Relaxed crystal structures

Au2Al2Te3Se (C2), relaxed in r2SCAN+rVV10:
{"group": "C2", "cell": {"a": 13.33, "b": 6.163, "c": 6.142, "beta": 116.88}, "sites": [["Au", "4c", 0.1253, 0, 0.8853], ["Al", "4c", 0.1184, 0.4757, 0.3859], ["Te", "2a", 0, 0.7166, 0], ["Te", "4c", 0.2467, 0.7464, 0.7294], ["Se", "2b", 0, 0.2556, 0.5]]}
